Relaxed surfaces of Sn5BF13 (P21/c)

Miller indices refer to the conventional cell with roughly a = 14.0 Å, b = 7.8 Å, c = 14.5 Å, beta = 119.1°. A slab's termination, or an adsorbate's site, needn't be the most stable one. Unless it was free, the lattice is the bulk crystal's, which may come from another functional.

A (001) slab (4 B, 52 F and 20 Sn atoms), relaxed in r2SCAN+rVV10 with the first 26 atoms held:
76
Lattice="7.5461 0 0 0 13.4532 0 0 0 25.9767" pbc="T T F"
F 6.51 4.168 11.289
F 0.188 8.494 11.532
B 5.274 4.802 11.578
F 5.466 6.188 11.559
F 5.038 8.9 11.586
Sn 4.596 11.69 11.879
F 0.232 1.492 11.953
F 5.246 1.522 12.098
F 2.845 10.311 12.096
Sn 3.139 1.933 12.16
Sn 2.946 8.212 12.166
F 3.088 13.262 12.187
F 4.821 4.388 12.822
F 1.047 5.681 13.154
Sn 6.719 1.858 13.81
Sn 6.912 8.137 13.817
F 6.861 10.261 13.789
F 1.473 8.547 13.878
F 6.618 13.212 13.881
F 4.005 8.577 14.024
Sn 0.823 11.833 14.098
F 1.265 1.17 14.39
F 3.961 1.575 14.445
F 1.693 3.882 14.418
B 1.501 5.268 14.399
F 2.737 5.902 14.687
F 2.663 9.38 7.294
Sn 4.666 11.708 7.822
F 2.616 12.61 7.845
F 4.817 0.351 7.859
F 4.723 3.13 7.885
Sn 2.884 1.368 8.041
F 6.973 12.18 8.046
Sn 4.636 5.095 8.177
F 2.402 7.283 8.203
F 2.518 4.594 8.402
B 2.358 8.659 8.423
F 6.942 4.816 8.587
F 1.038 8.996 8.86
F 1.042 0.562 9.399
F 3.264 8.993 9.458
Sn 0.687 11.816 9.621
Sn 1.034 5.147 9.821
F 6.359 10.371 9.864
F 4.081 11.878 9.873
F 3.556 1.443 10.011
F 1.093 3.114 10.029
Sn 6.351 8.322 10.006
Sn 6.784 1.624 10.052
F 4.355 4.464 10.533
F 6.618 12.916 10.642
F 2.845 10.607 15.335
F 0.582 5.606 15.444
F 4.866 6.956 15.947
Sn 3.011 8.445 15.925
Sn 2.578 1.748 15.971
F 7.329 8.627 15.965
F 0.308 11.645 16.104
F 2.586 13.151 16.112
Sn 4.807 4.923 16.156
Sn 4.46 11.707 16.356
F 7.037 1.077 16.518
F 4.815 9.508 16.578
F 4.811 1.073 17.117
F 3.169 5.254 17.389
B 6.131 1.411 17.554
F 6.291 5.476 17.575
F 6.176 2.787 17.774
Sn 0.863 4.974 17.8
Sn 6.657 8.701 17.936
F 3.2 11.343 17.931
F 0.95 6.94 18.091
F 1.044 9.719 18.118
F 6.389 10.913 18.132
Sn 0.893 11.815 18.155
F 6.436 0.69 18.683

A (001) slab (8 B, 104 F and 40 Sn atoms), relaxed in r2SCAN+rVV10 with the first 88 atoms held:
152
Lattice="7.5461 0 0 0 13.4532 0 0 0 38.0052" pbc="T T F"
F 5.246 1.522 12.098
F 2.845 10.311 12.096
Sn 3.139 1.933 12.16
Sn 2.946 8.212 12.166
F 3.088 13.262 12.187
F 4.821 4.388 12.822
F 1.047 5.681 13.154
Sn 6.719 1.858 13.81
Sn 6.912 8.137 13.817
F 6.861 10.261 13.789
F 1.473 8.547 13.878
F 6.618 13.212 13.881
F 4.005 8.577 14.024
Sn 0.823 11.833 14.098
F 1.265 1.17 14.39
F 3.961 1.575 14.445
F 1.693 3.882 14.418
B 1.501 5.268 14.399
F 2.737 5.902 14.687
F 0.565 5.632 15.384
F 2.72 10.558 15.443
Sn 3.048 8.423 15.93
Sn 2.566 1.728 15.976
Sn 4.98 4.959 16.015
F 4.939 7.031 15.979
F 7.424 8.502 15.964
F 0.122 11.638 16.027
F 2.607 13.108 16.012
Sn 4.498 11.716 16.061
F 4.827 9.582 16.548
F 6.981 1.055 16.607
F 4.809 0.784 17.304
F 3.585 5.111 17.546
B 6.046 1.418 17.592
F 5.853 2.804 17.573
F 6.281 5.516 17.601
Sn 6.723 8.307 17.893
F 3.541 11.562 17.967
F 0.928 6.927 18.11
F 6.073 11.592 18.113
Sn 0.827 4.828 18.181
F 0.685 9.878 18.202
Sn 0.634 12.003 18.174
F 6.499 1.005 18.837
F 2.726 2.298 19.169
Sn 4.407 4.753 19.831
F 4.458 6.878 19.804
Sn 4.6 11.928 19.825
F 2.3 5.164 19.893
F 4.701 9.829 19.895
F 7.314 5.194 20.038
Sn 2.95 8.449 20.112
F 2.08 0.498 20.432
B 2.272 1.884 20.413
F 2.508 11.24 20.405
F 7.358 11.645 20.459
F 1.036 2.518 20.701
F 3.208 2.248 21.398
F 1.054 7.175 21.457
Sn 0.725 5.04 21.945
Sn 6.339 1.575 22.03
F 6.38 3.648 21.993
F 3.895 5.118 21.978
F 3.651 8.254 22.041
F 1.166 9.725 22.027
Sn 1.207 11.798 21.99
Sn 6.821 8.333 22.075
F 6.493 6.198 22.562
F 4.338 11.124 22.622
F 6.51 10.854 23.318
F 0.188 1.728 23.56
F 5.038 2.133 23.615
B 5.274 11.488 23.607
F 5.466 12.874 23.587
Sn 4.596 4.923 23.907
F 0.232 8.179 23.982
F 2.845 3.544 24.124
F 5.246 8.209 24.127
Sn 2.946 1.445 24.195
F 3.088 6.495 24.216
Sn 3.139 8.62 24.189
F 4.821 11.075 24.851
F 1.047 12.368 25.183
Sn 6.912 1.37 25.845
F 6.861 3.494 25.818
Sn 6.719 8.544 25.839
F 1.473 1.78 25.907
F 6.618 6.445 25.909
F 2.66 9.313 7.308
F 4.868 0.333 7.884
F 4.807 3.095 7.921
Sn 4.723 11.686 7.907
F 2.669 12.597 7.922
Sn 2.945 1.358 8.054
F 7.009 12.191 8.112
Sn 4.749 5.067 8.212
F 2.484 7.256 8.324
F 2.632 4.567 8.513
B 2.395 8.641 8.473
F 7.013 4.813 8.716
F 1.073 8.955 8.92
F 1.084 0.552 9.448
F 3.305 9.053 9.48
Sn 0.738 11.814 9.678
Sn 1.143 5.124 9.919
F 6.398 10.37 9.899
F 3.598 1.444 10.021
Sn 6.355 8.323 10.027
F 4.163 11.902 9.958
Sn 6.827 1.611 10.084
F 1.145 3.084 10.067
F 4.598 4.51 10.524
F 6.686 12.91 10.725
F 6.651 4.145 11.499
F 0.173 8.483 11.569
F 5.07 8.906 11.621
B 5.442 4.818 11.671
F 5.639 6.193 11.675
F 0.268 1.525 12.001
Sn 4.613 11.685 11.978
F 4.041 1.778 26.004
Sn 0.84 5.071 26.027
F 1.866 10.564 26.33
B 1.669 11.938 26.334
F 1.297 7.85 26.384
F 3.946 8.273 26.436
F 2.878 12.611 26.507
F 2.912 3.846 27.28
F 0.825 12.246 27.481
F 4.919 0.219 27.939
Sn 3.054 1.692 27.921
F 7.371 1.858 27.984
F 0.39 4.854 28.047
Sn 2.582 8.433 27.979
F 2.625 6.387 28.106
Sn 4.916 11.632 28.086
Sn 4.511 4.942 28.327
F 7.078 7.703 28.525
F 4.857 2.751 28.557
F 4.846 7.801 29.085
F 3.24 11.943 29.29
B 6.168 8.116 29.532
F 6.405 12.189 29.492
F 6.257 9.5 29.681
Sn 0.976 11.689 29.793
F 3.236 4.565 29.893
Sn 6.718 1.945 29.951
F 1.034 0.208 30.084
F 1.095 2.97 30.121
F 6.442 4.159 30.083
Sn 0.95 5.07 30.098
F 6.433 7.444 30.697
